Relaxed structures from a DFT study of interstitial P in Al7BN8 (Cm)

They can include metastable forms and reference structures, such as a clean host or a free molecule. Learned potentials proposed many of the starting structures, and made any amorphous part.

A periodic cell (Al42B6N48P, charge -3), relaxed in r2SCAN:
97
Lattice="9.7657 0 0.0055 4.8829 -9.1373 0.0027 -0.0177 0 -10.5579" pbc="T T T"
N 7.943 -3.067 -10.552
N 3.061 -0.014 -10.555
Al 7.307 -7.655 -9.696
N 10.339 -7.676 -9.738
N 5.456 -7.645 -9.681
Al 12.233 -7.63 -9.741
Al 2.466 -4.589 -9.747
N 5.456 -4.571 -9.681
Al 7.308 -4.563 -9.695
N 10.338 -4.541 -9.738
N 5.432 -1.603 -9.646
Al 7.312 -1.594 -9.636
Al 2.431 -1.488 -9.638
N 10.316 -1.476 -9.643
Al 9.647 -7.879 -8.026
Al 9.647 -4.337 -8.026
Al 4.989 -7.604 -7.878
N 12.868 -7.554 -7.94
N 3.1 -4.666 -7.945
Al 4.989 -4.613 -7.878
Al 4.907 -1.587 -7.871
Al 9.789 -1.492 -7.868
N 7.796 -7.824 -7.844
N 7.797 -4.394 -7.844
N 7.879 -1.655 -7.805
N 2.997 -1.428 -7.807
B 12.435 -6.11 -7.173
P 10.491 -6.107 -7.112
Al 12.245 -9.103 -7.006
N 5.556 -6.107 -6.976
Al 7.4 -6.109 -6.975
Al 2.48 -3.116 -7.011
N 5.673 -3.06 -7.022
B 7.286 -3.039 -7.008
N 10.397 -2.997 -7.032
N 5.514 -0.081 -7.035
N 0.79 -0.017 -7.025
B 2.403 -0.042 -7.01
N 12.765 -6.11 -5.722
N 7.868 -3.051 -5.428
N 2.984 -0.03 -5.431
Al 9.769 -9.131 -5.29
N 12.867 -9.116 -5.267
N 3.101 -3.102 -5.272
Al 4.978 -3.063 -5.273
Al 9.77 -3.085 -5.29
Al 0.095 -0.016 -5.276
Al 4.793 -6.109 -5.159
N 7.951 -6.109 -5.212
Al 9.787 -6.108 -5.038
N 5.539 -7.675 -4.39
Al 7.356 -7.63 -4.352
Al 7.355 -4.588 -4.352
N 5.538 -4.541 -4.389
Al 2.466 -1.591 -4.387
N 10.349 -1.568 -4.385
N 5.466 -1.51 -4.388
Al 7.35 -1.49 -4.385
N 10.399 -7.671 -4.314
Al 12.346 -7.531 -4.306
Al 2.58 -4.687 -4.311
N 10.399 -4.545 -4.314
N 3.622 -6.109 -3.463
Al 4.756 -7.537 -2.668
Al 4.756 -4.681 -2.667
N 2.983 -1.558 -2.553
Al 4.885 -1.608 -2.614
Al 9.768 -1.471 -2.611
Al 9.889 -7.668 -2.543
N 7.95 -7.493 -2.518
N 7.948 -4.728 -2.517
Al 9.889 -4.549 -2.542
N 7.868 -1.523 -2.55
N 12.647 -8.058 -2.399
N 2.879 -4.162 -2.403
Al 12.315 -6.109 -1.877
N 5.475 -9.087 -1.762
B 7.328 -6.109 -1.76
N 5.475 -3.129 -1.762
Al 7.315 -9.093 -1.737
N 5.753 -6.108 -1.746
N 10.442 -6.108 -1.736
Al 7.314 -3.126 -1.737
B 2.382 -2.949 -1.724
N 10.505 -2.945 -1.733
N 5.624 -0.132 -1.735
B 7.266 -0.132 -1.722
N 7.883 -6.11 -0.094
N 12.879 -6.109 -0.064
N 2.941 -2.981 -0.095
N 7.824 -0.101 -0.092
Al 14.592 -9.133 -0.044
Al 4.991 -6.109 -0.041
Al 9.774 -6.109 -0.024
Al 4.826 -3.084 -0.05
Al 9.833 -2.993 -0.029
Al 4.951 -0.086 -0.032

A periodic cell (Al42B6N48P, charge -1), relaxed in r2SCAN:
97
Lattice="9.7657 0 0.0055 4.8829 -9.1373 0.0027 -0.0177 0 -10.5579" pbc="T T T"
N 8.036 -9.132 -10.532
Al 9.902 -9.121 -10.525
Al 5.011 -6.12 -10.526
Al 9.764 -6.084 -10.534
N 12.914 -6.112 -10.527
Al 9.924 -3.051 -10.545
Al 9.747 -0.027 -10.524
Al 7.381 -4.556 -9.791
Al 7.389 -1.552 -9.761
Al 2.55 -4.596 -9.656
N 10.467 -4.59 -9.679
Al 2.552 -1.508 -9.654
N 10.475 -1.518 -9.681
N 5.495 -7.655 -9.616
Al 7.384 -7.65 -9.635
N 10.388 -7.585 -9.613
Al 12.279 -7.609 -9.621
N 5.494 -4.554 -9.638
N 5.493 -1.547 -9.636
N 8.149 -0.917 -8.18
N 8.117 -5.046 -8.125
P 7.975 -3.077 -8.066
Al 9.919 -4.552 -7.903
Al 9.886 -1.538 -7.911
N 7.93 -7.867 -7.78
Al 4.937 -7.643 -7.844
Al 9.835 -7.599 -7.844
N 12.804 -7.324 -7.761
N 3.071 -4.641 -7.789
Al 4.974 -4.592 -7.841
Al 4.983 -1.497 -7.84
N 3.078 -1.431 -7.786
N 10.44 -9.119 -6.971
Al 12.272 -8.951 -7.002
Al 7.384 -6.254 -7.004
N 5.551 -6.108 -6.98
N 10.63 -6.072 -6.997
B 12.242 -6.048 -6.996
N 0.878 -0.019 -7.004
B 2.477 -0.033 -7.005
Al 2.551 -3.036 -6.932
N 10.505 -3.043 -6.909
N 5.588 -3.044 -6.796
B 7.049 -3.037 -6.501
N 12.755 -6.062 -5.366
N 2.994 -0.023 -5.371
Al 9.759 -9.131 -5.262
N 12.893 -9.116 -5.269
Al 4.874 -6.098 -5.267
N 8.008 -6.108 -5.272
Al 9.893 -6.08 -5.267
Al 0.132 -0.008 -5.277
N 3.087 -3.043 -5.167
N 7.789 -3.045 -5.2
Al 9.768 -3.043 -5.246
Al 4.902 -3.046 -5.08
N 5.499 -7.6 -4.358
Al 7.378 -7.61 -4.369
N 10.383 -7.626 -4.358
Al 12.263 -7.615 -4.366
Al 7.346 -4.676 -4.308
N 5.478 -4.621 -4.311
N 10.352 -4.55 -4.332
Al 2.463 -4.547 -4.328
Al 2.463 -1.539 -4.328
N 5.479 -1.472 -4.311
N 10.353 -1.536 -4.332
Al 7.348 -1.413 -4.31
Al 4.953 -7.635 -2.577
Al 9.836 -7.6 -2.579
Al 9.835 -4.589 -2.552
Al 9.837 -1.507 -2.552
N 12.805 -7.721 -2.545
N 7.922 -7.514 -2.545
N 7.921 -4.745 -2.538
Al 4.942 -4.585 -2.54
N 3.039 -4.453 -2.501
N 3.038 -1.645 -2.502
Al 4.941 -1.51 -2.54
N 7.924 -1.359 -2.543
Al 7.388 -3.047 -1.819
N 10.622 -3.049 -1.752
N 5.547 -9.133 -1.701
N 10.587 -9.119 -1.733
B 12.24 -9.103 -1.727
N 5.708 -6.112 -1.73
B 7.359 -6.134 -1.727
N 10.433 -6.101 -1.705
Al 12.271 -6.101 -1.682
B 2.471 -3.051 -1.714
N 5.55 -3.047 -1.734
Al 2.502 -0.001 -1.687
N 12.745 -9.111 -0.226
N 7.873 -6.135 -0.21
N 8.092 -3.053 -0.187
N 3.043 -3.053 -0.141
Al 4.919 -3.048 -0.001

A periodic cell (Al42B6N48P, charge +1), relaxed in r2SCAN:
97
Lattice="9.7657 0 0.0055 4.8829 -9.1373 0.0027 -0.0177 0 -10.5579" pbc="T T T"
Al 9.889 -9.108 -10.545
Al 5.008 -6.118 -10.545
Al 7.368 -4.558 -9.814
Al 7.366 -1.531 -9.816
Al 7.386 -7.654 -9.665
Al 12.269 -7.575 -9.663
Al 2.545 -4.593 -9.709
N 10.461 -4.592 -9.715
Al 2.549 -1.499 -9.71
N 10.466 -1.499 -9.717
N 5.505 -7.651 -9.637
N 10.389 -7.576 -9.636
N 5.479 -4.557 -9.634
N 5.476 -1.531 -9.638
N 8.18 -4.701 -8.065
N 8.188 -1.379 -8.071
P 7.572 -3.037 -7.982
Al 4.975 -7.579 -7.869
Al 9.858 -7.65 -7.868
Al 4.89 -4.585 -7.852
Al 10.048 -4.629 -7.929
Al 4.892 -1.508 -7.854
Al 10.055 -1.457 -7.93
N 7.945 -7.773 -7.808
N 12.827 -7.456 -7.804
N 2.995 -4.677 -7.818
N 2.998 -1.418 -7.818
N 5.746 -9.086 -7.007
B 7.344 -9.098 -6.984
Al 12.303 -9.093 -7.023
N 5.573 -6.053 -7.007
Al 7.418 -6.133 -7.025
N 10.625 -6.139 -7.007
B 12.227 -6.128 -6.984
Al 2.479 -3.047 -6.962
N 10.372 -3.044 -7.014
N 5.574 -0.039 -7.008
N 5.436 -3.05 -6.743
B 6.88 -3.041 -6.35
N 12.746 -6.089 -5.413
N 2.982 -0.004 -5.419
Al 4.986 -9.13 -5.274
Al 4.873 -6.086 -5.284
N 7.989 -6.074 -5.282
Al 9.867 -6.098 -5.273
Al 9.714 -3.045 -5.276
Al 4.875 -0.006 -5.284
N 7.989 -0.018 -5.283
N 2.988 -3.046 -5.201
N 7.734 -3.047 -5.155
Al 4.796 -3.047 -5.029
N 5.489 -7.589 -4.381
Al 7.37 -7.592 -4.393
N 10.372 -7.639 -4.381
Al 12.252 -7.637 -4.391
N 10.32 -4.553 -4.374
Al 2.426 -1.527 -4.354
N 10.321 -1.536 -4.374
Al 7.312 -4.676 -4.269
N 5.44 -4.616 -4.304
Al 12.192 -4.566 -4.349
N 5.44 -1.477 -4.305
Al 7.312 -1.416 -4.269
N 12.8 -7.734 -2.559
Al 4.95 -7.622 -2.6
Al 9.834 -7.605 -2.599
N 7.919 -7.496 -2.561
Al 9.827 -4.59 -2.585
Al 9.828 -1.5 -2.584
N 7.914 -4.734 -2.507
Al 4.928 -4.582 -2.531
N 3.022 -4.448 -2.532
N 3.022 -1.645 -2.531
Al 4.928 -1.509 -2.532
N 7.916 -1.36 -2.507
B 2.459 -3.047 -1.763
Al 7.392 -3.046 -1.772
N 10.608 -3.045 -1.792
N 5.548 -9.127 -1.742
Al 7.383 -9.126 -1.72
N 10.593 -9.117 -1.734
B 12.234 -9.105 -1.73
N 5.711 -6.108 -1.735
B 7.352 -6.123 -1.733
N 10.431 -6.1 -1.74
Al 12.266 -6.103 -1.717
N 5.552 -3.045 -1.723
N 12.761 -9.103 -0.184
N 7.879 -6.126 -0.184
N 3.028 -3.047 -0.165
N 8.104 -3.045 -0.099
N 8.048 -9.123 -0.006
Al 9.787 -6.089 -0.021
N 12.932 -6.105 -0.002
Al 4.904 -3.045 -0.006
Al 9.974 -3.045 -0.035
Al 0.021 -0.002 -0.025

A periodic cell (Al42B6N48P, charge +3), relaxed in r2SCAN:
97
Lattice="9.7657 0 0.0055 4.8829 -9.1373 0.0027 -0.0177 0 -10.5579" pbc="T T T"
Al 5.03 -6.093 -10.542
N 12.937 -6.096 -10.545
N 7.998 -3.056 -10.542
Al 9.866 -3.079 -10.52
N 3.12 0.001 -10.467
Al 12.348 -7.686 -9.866
N 10.512 -7.588 -9.803
Al 7.407 -7.544 -9.743
Al 7.347 -4.523 -9.66
Al 7.342 -1.569 -9.689
Al 2.436 -1.533 -9.683
N 5.53 -7.658 -9.619
Al 2.475 -4.655 -9.622
N 10.356 -4.626 -9.592
N 5.469 -4.549 -9.613
N 5.457 -1.551 -9.633
N 10.341 -1.522 -9.596
N 8.418 -7.111 -8.124
N 12.701 -7.801 -8.019
Al 10.566 -7.325 -8.019
Al 4.835 -7.623 -7.912
Al 4.94 -1.586 -7.888
Al 9.714 -1.615 -7.871
Al 4.968 -4.607 -7.838
Al 9.747 -4.537 -7.849
N 7.852 -4.358 -7.783
N 7.802 -1.696 -7.791
N 3.05 -4.722 -7.716
N 2.977 -1.603 -7.749
B 8.627 -8.309 -7.464
N 10.008 -8.943 -7.093
N 5.528 -6.173 -7.012
Al 7.375 -5.978 -7.008
B 7.291 -3.063 -6.994
N 5.647 -3.045 -6.986
N 10.358 -3.047 -6.961
N 0.771 -0.079 -6.964
Al 7.36 -0.089 -7.016
N 10.692 -5.903 -6.885
Al 2.412 -3.167 -6.896
P 2.418 -0.284 -6.829
B 12.159 -5.686 -6.712
N 12.751 -6.046 -5.359
N 7.814 -3.064 -5.4
Al 4.888 -6.104 -5.269
N 7.97 -6.142 -5.275
N 7.907 -0.007 -5.29
Al 9.838 -6.084 -5.203
N 3.075 -3.071 -5.198
Al 4.959 -3.074 -5.23
Al 9.699 -3.07 -5.239
N 2.905 -0.15 -5.215
Al 0.011 -0.034 -5.167
Al 4.847 -0.011 -5.181
N 5.447 -7.62 -4.355
N 10.344 -7.643 -4.363
Al 12.22 -7.637 -4.351
N 5.475 -4.613 -4.355
Al 7.347 -4.614 -4.362
N 5.455 -1.516 -4.367
Al 7.332 -1.531 -4.36
Al 7.311 -7.568 -4.286
Al 2.461 -4.538 -4.262
N 10.35 -4.548 -4.325
N 10.313 -1.574 -4.318
Al 2.407 -1.685 -4.187
Al 4.933 -7.638 -2.554
Al 9.839 -7.612 -2.557
Al 4.95 -4.575 -2.566
Al 9.81 -4.583 -2.555
Al 4.943 -1.562 -2.558
N 7.891 -1.422 -2.55
N 12.789 -7.752 -2.539
N 7.924 -7.514 -2.507
N 7.9 -4.707 -2.542
N 3.036 -4.441 -2.475
Al 9.796 -1.533 -2.53
N 3.029 -1.689 -2.429
B 7.338 -0.062 -1.76
N 5.693 -0.029 -1.758
N 5.707 -6.105 -1.744
B 7.333 -6.063 -1.732
N 10.428 -6.088 -1.732
Al 12.264 -6.097 -1.7
B 2.443 -3.077 -1.668
N 5.534 -3.066 -1.703
Al 7.369 -3.069 -1.71
N 10.576 -3.06 -1.702
N 0.669 -0.016 -1.717
Al 2.503 -0.01 -1.671
N 7.865 -6.043 -0.194
N 7.909 -0.093 -0.229
N 2.965 -3.083 -0.068
Al 9.768 -6.089 -0.026
Al 4.865 -3.07 0.002
Al 0.03 -0.032 -0.008
Al 5.024 -0.004 0.001

A periodic cell (Al42B6N48P, charge -2, atomic moments summing to 0.5 μB), relaxed in r2SCAN:
97
Lattice="9.7657 0 0.0055 4.8829 -9.1373 0.0027 -0.0177 0 -10.5579" pbc="T T T"
Al 9.93 -9.136 -10.536
N 12.914 -6.173 -10.496
Al 5.008 -6.142 -10.512
Al 9.8 -6.127 -10.53
Al 4.911 -3.059 -10.549
Al 9.684 -0.057 -10.46
N 3.17 -0.011 -10.533
Al 7.385 -4.583 -9.812
Al 7.415 -1.547 -9.75
N 10.467 -4.612 -9.679
N 10.494 -1.56 -9.692
N 5.51 -7.664 -9.619
Al 7.381 -7.677 -9.636
N 10.427 -7.618 -9.604
Al 2.556 -4.636 -9.649
N 5.504 -4.568 -9.627
N 5.5 -1.556 -9.631
Al 2.558 -1.522 -9.649
Al 12.352 -7.753 -9.543
N 8.31 -0.456 -8.48
N 8.128 -4.873 -8.109
P 7.905 -3.023 -7.985
Al 4.874 -7.696 -7.861
Al 9.973 -4.561 -7.892
Al 9.82 -1.524 -7.946
N 7.946 -7.813 -7.789
Al 9.862 -7.608 -7.843
N 3.044 -4.615 -7.788
Al 4.951 -4.595 -7.819
Al 4.982 -1.517 -7.823
N 3.073 -1.398 -7.787
N 12.771 -7.25 -7.68
N 10.451 -9.126 -6.981
Al 12.292 -8.978 -7.024
Al 7.385 -6.188 -7.023
N 5.549 -6.128 -6.997
N 10.604 -6.065 -6.979
B 12.23 -6.019 -6.963
N 0.886 -0.026 -6.999
B 2.471 -0.019 -7.012
Al 2.542 -3.005 -6.929
N 10.486 -3.035 -6.92
N 5.492 -3.059 -6.81
B 7.002 -2.817 -6.463
N 3.001 -0.015 -5.37
N 12.912 -9.114 -5.282
Al 4.876 -6.099 -5.276
N 7.999 -6.099 -5.278
Al 9.878 -6.078 -5.258
N 12.753 -6.035 -5.344
Al 0.144 -0.007 -5.273
Al 4.883 -0.004 -5.274
N 3.064 -3.042 -5.154
Al 9.749 -3.043 -5.239
Al 4.885 -3.058 -5.095
N 7.809 -3.061 -5.141
N 5.505 -7.598 -4.35
Al 7.38 -7.604 -4.377
N 10.383 -7.63 -4.368
Al 12.268 -7.61 -4.391
Al 7.348 -1.435 -4.356
Al 7.345 -4.662 -4.311
N 5.472 -4.625 -4.305
N 10.351 -4.556 -4.323
Al 2.457 -4.544 -4.306
Al 2.466 -1.535 -4.322
N 5.468 -1.482 -4.318
N 10.364 -1.533 -4.326
Al 4.95 -7.652 -2.566
N 12.805 -7.724 -2.58
Al 9.833 -7.617 -2.589
Al 9.83 -1.507 -2.55
N 7.915 -1.376 -2.575
N 7.918 -7.525 -2.543
N 7.918 -4.765 -2.524
Al 4.946 -4.599 -2.535
Al 9.832 -4.606 -2.549
N 3.04 -4.47 -2.478
N 3.035 -1.661 -2.493
Al 4.937 -1.528 -2.55
N 10.567 -9.136 -1.764
N 10.62 -3.064 -1.757
Al 7.395 -3.05 -1.815
B 7.351 0 -1.783
N 5.712 -6.123 -1.718
B 7.365 -6.143 -1.722
N 10.439 -6.122 -1.709
Al 12.281 -6.142 -1.662
B 2.477 -3.071 -1.707
N 5.555 -3.059 -1.728
N 0.654 -0.008 -1.672
Al 2.493 -0.016 -1.673
N 7.829 -0.012 -0.338
N 7.899 -6.159 -0.193
N 8.096 -3.08 -0.163
N 3.051 -3.08 -0.131
Al 9.956 -3.074 0

A periodic cell (Al42B6N48P, atomic moments summing to 0.6 μB), relaxed in r2SCAN:
97
Lattice="9.7657 0 0.0055 4.8829 -9.1373 0.0027 -0.0177 0 -10.5579" pbc="T T T"
Al -0.003 -0.015 -10.555
N 8.043 -9.134 -10.539
Al 9.91 -9.122 -10.524
Al 5.02 -6.117 -10.529
N 12.922 -6.104 -10.535
Al 7.389 -4.563 -9.802
Al 7.401 -1.55 -9.76
Al 2.554 -4.591 -9.677
N 10.467 -4.589 -9.691
Al 2.553 -1.506 -9.673
N 10.468 -1.513 -9.69
N 5.507 -7.656 -9.622
Al 7.393 -7.656 -9.643
N 10.395 -7.581 -9.617
Al 12.281 -7.589 -9.636
N 5.5 -4.554 -9.629
N 5.503 -1.547 -9.622
N 8.153 -4.948 -8.088
N 8.159 -1.084 -8.101
P 7.839 -3.109 -8.013
Al 4.961 -7.607 -7.85
Al 9.989 -4.634 -7.914
Al 9.958 -1.454 -7.915
N 7.943 -7.838 -7.787
Al 9.849 -7.627 -7.848
N 12.822 -7.372 -7.773
N 3.041 -4.651 -7.798
Al 4.949 -4.584 -7.84
Al 4.955 -1.5 -7.836
N 3.047 -1.428 -7.795
N 5.768 -9.114 -6.992
Al 12.287 -8.999 -6.996
Al 7.404 -6.221 -7.003
N 5.567 -6.082 -6.984
N 10.643 -6.114 -6.991
B 12.252 -6.088 -6.986
Al 2.498 -3.038 -6.957
N 10.398 -3.044 -6.983
B 2.483 -0.002 -6.993
N 5.567 -0.002 -6.978
N 5.555 -3.038 -6.779
B 7.003 -3.038 -6.425
N 12.761 -6.073 -5.379
N 2.996 -0.012 -5.385
Al 5.007 -9.134 -5.265
Al 9.763 -9.132 -5.262
N 12.89 -9.125 -5.26
Al 4.881 -6.092 -5.267
N 8.006 -6.096 -5.268
Al 9.889 -6.09 -5.262
Al 9.74 -3.042 -5.254
N 3.042 -3.043 -5.198
N 7.772 -3.04 -5.163
Al 4.862 -3.043 -5.069
N 5.503 -7.592 -4.36
Al 7.382 -7.603 -4.369
N 10.385 -7.63 -4.357
Al 12.265 -7.621 -4.363
N 10.346 -4.549 -4.353
N 10.348 -1.538 -4.352
Al 7.334 -4.678 -4.287
Al 2.456 -4.554 -4.34
N 5.465 -4.613 -4.308
Al 2.456 -1.533 -4.34
N 5.464 -1.474 -4.306
Al 7.334 -1.406 -4.284
Al 4.959 -7.627 -2.58
Al 9.843 -7.604 -2.578
Al 9.838 -4.588 -2.567
Al 9.84 -1.503 -2.566
N 12.811 -7.722 -2.539
N 7.928 -7.509 -2.544
N 7.925 -4.741 -2.523
Al 4.944 -4.581 -2.534
N 3.04 -4.448 -2.514
N 3.039 -1.648 -2.515
Al 4.943 -1.511 -2.533
N 7.927 -1.355 -2.522
Al 7.399 -3.044 -1.797
N 10.626 -3.046 -1.771
N 5.557 -9.131 -1.716
N 10.598 -9.121 -1.725
B 12.247 -9.106 -1.716
N 5.717 -6.108 -1.728
B 7.364 -6.132 -1.727
N 10.441 -6.098 -1.718
Al 12.278 -6.097 -1.693
B 2.476 -3.049 -1.735
N 5.559 -3.046 -1.724
Al 2.511 0 -1.698
N 12.758 -9.11 -0.197
N 7.882 -6.136 -0.198
N 8.108 -3.052 -0.154
N 3.044 -3.049 -0.148
Al 9.79 -6.09 0.003
Al 4.924 -3.046 0.003
Al 9.964 -3.049 -0.017

A periodic cell (Al42B6N48P, charge +2, atomic moments summing to 0.5 μB), relaxed in r2SCAN:
97
Lattice="9.7657 0 0.0055 4.8829 -9.1373 0.0027 -0.0177 0 -10.5579" pbc="T T T"
Al 4.844 -3.071 -10.553
Al 5.005 -0.007 -10.551
Al 5.038 -6.101 -10.54
N 12.94 -6.1 -10.541
N 7.998 -3.053 -10.541
Al 9.868 -3.077 -10.511
N 3.123 -0.001 -10.486
Al 12.353 -7.685 -9.838
N 10.52 -7.592 -9.808
Al 7.441 -7.544 -9.722
Al 7.348 -4.526 -9.657
Al 7.345 -1.566 -9.677
Al 2.451 -1.522 -9.654
N 5.548 -7.657 -9.619
Al 2.475 -4.66 -9.614
N 5.47 -4.551 -9.616
N 10.353 -4.629 -9.591
N 5.458 -1.557 -9.639
N 10.349 -1.521 -9.592
N 8.427 -7.003 -8.181
N 12.727 -7.796 -8.008
Al 10.478 -7.33 -8.021
Al 4.852 -7.631 -7.908
Al 4.93 -1.562 -7.888
Al 9.722 -1.609 -7.86
Al 4.975 -4.604 -7.836
Al 9.729 -4.553 -7.846
N 7.837 -4.329 -7.778
N 7.812 -1.68 -7.787
N 3.052 -4.733 -7.713
N 2.982 -1.636 -7.728
B 8.572 -8.263 -7.477
N 10.077 -8.973 -7.086
N 5.54 -6.169 -7.013
Al 7.397 -5.978 -7.012
N 10.352 -3.06 -6.959
N 5.642 -3.035 -6.99
B 7.285 -3.046 -7.002
N 0.784 -0.072 -6.967
Al 7.309 -0.073 -7.018
N 10.696 -5.913 -6.886
Al 2.408 -3.179 -6.887
P 2.451 -0.25 -6.851
B 12.163 -5.709 -6.721
N 12.755 -6.057 -5.358
N 7.809 -3.056 -5.395
Al 4.895 -6.107 -5.274
N 7.968 -6.124 -5.265
N 7.916 -0.009 -5.294
Al 9.833 -6.094 -5.21
N 3.073 -3.092 -5.187
Al 4.956 -3.067 -5.234
Al 9.693 -3.077 -5.239
N 2.9 -0.188 -5.194
Al 0.022 -0.039 -5.18
Al 4.833 0 -5.214
N 5.454 -7.624 -4.359
N 10.343 -7.645 -4.36
Al 12.219 -7.646 -4.357
N 5.469 -4.61 -4.356
Al 7.342 -4.606 -4.363
N 5.449 -1.507 -4.367
Al 7.326 -1.522 -4.364
Al 7.325 -7.587 -4.311
Al 2.459 -4.555 -4.26
N 10.349 -4.557 -4.324
N 10.304 -1.584 -4.315
Al 2.402 -1.7 -4.189
Al 4.937 -7.64 -2.561
Al 9.836 -7.615 -2.56
Al 4.946 -4.576 -2.567
Al 9.808 -4.586 -2.555
Al 4.941 -1.561 -2.562
N 12.791 -7.753 -2.54
N 7.921 -7.517 -2.52
N 7.899 -4.698 -2.547
N 3.033 -4.451 -2.47
Al 9.793 -1.535 -2.528
N 7.888 -1.421 -2.547
N 3.025 -1.7 -2.426
B 7.339 -0.062 -1.754
N 5.694 -0.03 -1.755
N 5.702 -6.105 -1.75
B 7.332 -6.064 -1.737
N 10.425 -6.091 -1.728
Al 12.262 -6.105 -1.693
B 2.442 -3.075 -1.661
N 5.531 -3.067 -1.703
Al 7.367 -3.066 -1.709
N 10.573 -3.063 -1.697
N 0.667 -0.018 -1.718
Al 2.502 -0.011 -1.677
N 7.856 -6.041 -0.22
N 7.913 -0.089 -0.222
N 2.96 -3.083 -0.06
Al 9.757 -6.096 -0.019
Al 0.039 -0.028 -0.001
